Relaxed structures: Fm-3m Co2FeGa(111) on I4/mmm WSi2(110)

4 cells of Co2FeGa(111) on 3 of WSi2(110), with [1-10] along [001]; the film is strained by −1.8% and −2.5% in the plane and +2.4% along its normal. The learned potential PET-MAD placed the film on the substrate, for up to three pairs of terminations. DFT then relaxed up to 6 Å on each side of the interface, with the rest of the substrate held and the rest of the film rigid, and the same atoms of each slab alone.

The interface (32 Co, 16 Fe, 16 Ga, 36 Si and 18 W atoms), relaxed in r2SCAN+rVV10:
118
Lattice="-6.7392 3.917 0 -0.0454 -7.834 0 0 0 40.32" pbc="T T F"
Si -1.142 -7.191 7.337
Si -5.687 -4.552 7.338
Si -1.179 -4.552 7.338
Si -3.374 -3.274 7.337
Si -3.411 -0.635 7.338
Si -5.605 0.643 7.337
W -3.412 -5.875 7.496
W -5.643 -1.958 7.496
W -1.135 -1.958 7.496
Si -2.292 -6.527 9.621
Si -4.537 -5.221 9.62
Si -4.523 -2.61 9.621
Si -0.015 -2.61 9.621
Si -6.768 -1.304 9.62
Si -2.26 -1.304 9.62
W -6.783 -3.915 9.694
W -2.275 -3.915 9.694
W -4.507 0.002 9.694
Si -1.162 -4.565 11.898
Si -3.392 -3.269 11.898
W -5.646 -1.958 11.898
W -1.138 -1.958 11.898
Si -3.393 -0.648 11.898
Si -5.623 0.648 11.898
Si -1.115 0.648 11.898
W -3.37 1.958 11.898
Si -5.624 3.269 11.898
W -2.28 -3.923 14.149
Si -4.536 -2.603 14.146
Si -6.756 -1.313 14.146
W -6.783 -3.914 14.163
Si -0.016 -2.606 14.173
Si -2.257 -1.304 14.173
W -4.508 0 14.165
Si -2.255 1.302 14.171
Si -4.492 2.601 14.172
Si -1.128 -4.58 16.35
Si -3.421 -3.247 16.349
W -5.642 -1.951 16.405
W -1.134 -1.951 16.41
W -3.384 1.933 16.437
Si -3.401 -0.646 16.52
Si -5.617 0.642 16.52
Si -1.125 0.641 16.469
Si -5.625 3.257 16.469
W -2.274 -3.912 18.443
Si -0.074 -5.222 18.68
W -6.765 -3.884 18.668
Si -0.094 -2.674 18.737
Si -4.501 -2.649 18.678
Si -2.276 -1.405 18.737
Si -2.241 -6.409 18.755
Si -4.46 -5.12 18.754
W -4.524 -0.028 18.845
Co -2.188 -0.011 20.423
Co -5.665 2.01 20.423
Co -5.665 -1.993 20.479
Co -2.286 -3.939 20.706
Fe -3.389 -1.948 21.146
Fe -6.75 0.006 21.147
Fe -3.382 1.935 21.126
Fe -6.779 -3.91 21.29
Co -4.504 0.002 21.862
Co -1.171 -5.847 21.985
Co -4.497 -3.914 21.984
Co -1.148 -1.978 21.982
Ga -2.251 0.007 22.829
Ga -5.615 1.963 22.829
Ga -5.641 -1.954 22.858
Ga -2.271 -3.91 23.021
Co -3.375 1.945 23.65
Co -6.78 -3.913 23.705
Co -3.394 -1.929 23.653
Co -6.732 0.011 23.653
Fe -1.152 -5.87 24.492
Fe -4.526 -3.909 24.492
Fe -1.129 -1.946 24.489
Fe -4.5 0.01 24.486
Co -5.637 -1.945 25.315
Co -2.246 0.012 25.308
Co -5.614 1.969 25.307
Co -2.268 -3.906 25.367
Ga -3.404 -5.861 26.147
Ga -6.774 -3.903 26.147
Ga -3.382 -1.944 26.147
Ga -6.751 0.014 26.147
Co -1.15 -5.861 26.982
Co -4.52 -3.903 26.982
Co -1.128 -1.944 26.982
Co -4.497 0.014 26.982
Fe -2.266 -3.903 27.817
Fe -5.636 -1.944 27.817
Fe -2.243 0.014 27.817
Fe -5.613 1.973 27.817
Co -3.404 -5.861 28.653
Co -6.774 -3.903 28.653
Co -3.382 -1.944 28.653
Co -6.751 0.014 28.653
Ga -1.15 -5.861 29.488
Ga -4.52 -3.903 29.488
Ga -1.128 -1.944 29.488
Ga -4.497 0.014 29.488
Co -2.266 -3.903 30.324
Co -5.636 -1.944 30.324
Co -2.243 0.014 30.324
Co -5.613 1.973 30.324
Fe -3.404 -5.861 31.159
Fe -6.774 -3.903 31.159
Fe -3.382 -1.944 31.159
Fe -6.751 0.014 31.159
Co -1.15 -5.861 31.994
Co -4.52 -3.903 31.994
Co -1.128 -1.944 31.994
Co -4.497 0.014 31.994
Ga -2.266 -3.903 32.83
Ga -5.636 -1.944 32.83
Ga -2.243 0.014 32.83
Ga -5.613 1.973 32.83

The strained slab of Fm-3m Co2FeGa(111) alone (32 Co, 16 Fe and 16 Ga atoms), relaxed in r2SCAN+rVV10:
64
Lattice="-6.7392 3.917 0 -0.0454 -7.834 0 0 0 25.6" pbc="T T F"
Co -2.299 -3.951 6.63
Co -5.668 -1.993 6.63
Co -2.276 -0.034 6.63
Co -5.646 1.924 6.63
Fe -0.043 -3.949 7.502
Fe -3.413 -1.991 7.502
Fe -0.021 -0.032 7.502
Fe -3.39 1.926 7.502
Co -1.18 -5.905 8.139
Co -4.55 -3.947 8.139
Co -1.158 -1.988 8.139
Co -4.527 -0.03 8.139
Ga -2.295 -3.945 9.081
Ga -5.664 -1.987 9.081
Ga -2.272 -0.028 9.081
Ga -5.642 1.93 9.081
Co -0.039 -3.943 9.91
Co -3.408 -1.985 9.91
Co -0.016 -0.026 9.91
Co -3.386 1.932 9.91
Fe -1.175 -5.901 10.73
Fe -4.545 -3.942 10.73
Fe -1.153 -1.984 10.73
Fe -4.522 -0.025 10.73
Co -2.29 -3.941 11.546
Co -5.66 -1.982 11.546
Co -2.267 -0.024 11.546
Co -5.637 1.935 11.546
Ga -0.034 -3.938 12.382
Ga -3.403 -1.98 12.382
Ga -0.011 -0.021 12.382
Ga -3.381 1.937 12.382
Co -1.172 -5.897 13.218
Co -4.542 -3.939 13.218
Co -1.149 -1.98 13.218
Co -4.519 -0.021 13.218
Fe -2.288 -3.938 14.053
Fe -5.657 -1.98 14.053
Fe -2.265 -0.021 14.053
Fe -5.635 1.937 14.053
Co -0.034 -3.938 14.889
Co -3.403 -1.98 14.889
Co -0.011 -0.021 14.889
Co -3.381 1.937 14.889
Ga -1.172 -5.897 15.724
Ga -4.542 -3.939 15.724
Ga -1.149 -1.98 15.724
Ga -4.519 -0.021 15.724
Co -2.288 -3.938 16.559
Co -5.657 -1.98 16.559
Co -2.265 -0.021 16.559
Co -5.635 1.937 16.559
Fe -0.034 -3.938 17.395
Fe -3.403 -1.98 17.395
Fe -0.011 -0.021 17.395
Fe -3.381 1.937 17.395
Co -1.172 -5.897 18.23
Co -4.542 -3.939 18.23
Co -1.149 -1.98 18.23
Co -4.519 -0.021 18.23
Ga -2.288 -3.938 19.066
Ga -5.657 -1.98 19.066
Ga -2.265 -0.021 19.066
Ga -5.635 1.937 19.066
